Relaxed crystal structures

Ce2Zn (C2/c), relaxed in r2SCAN:
{"group": "C2/c", "cell": {"a": 9.224, "b": 5.778, "c": 6.875, "beta": 126.86}, "sites": [["Ce", "8f", 0.1658, 0.1394, 0.2843], ["Zn", "4e", 0, 0.6373, 0.25]]}

Ce2Zn (I4/mmm), relaxed in r2SCAN:
{"group": "I4/mmm", "cell": {"a": 3.708, "c": 12.175}, "sites": [["Zn", "2a", 0, 0, 0], ["Ce", "4e", 0, 0, 0.3552]]}

Pr2Zn (I4/mmm), relaxed in r2SCAN:
{"group": "I4/mmm", "cell": {"a": 3.766, "c": 12.363}, "sites": [["Zn", "2a", 0, 0, 0], ["Pr", "4e", 0, 0, 0.3571]]}
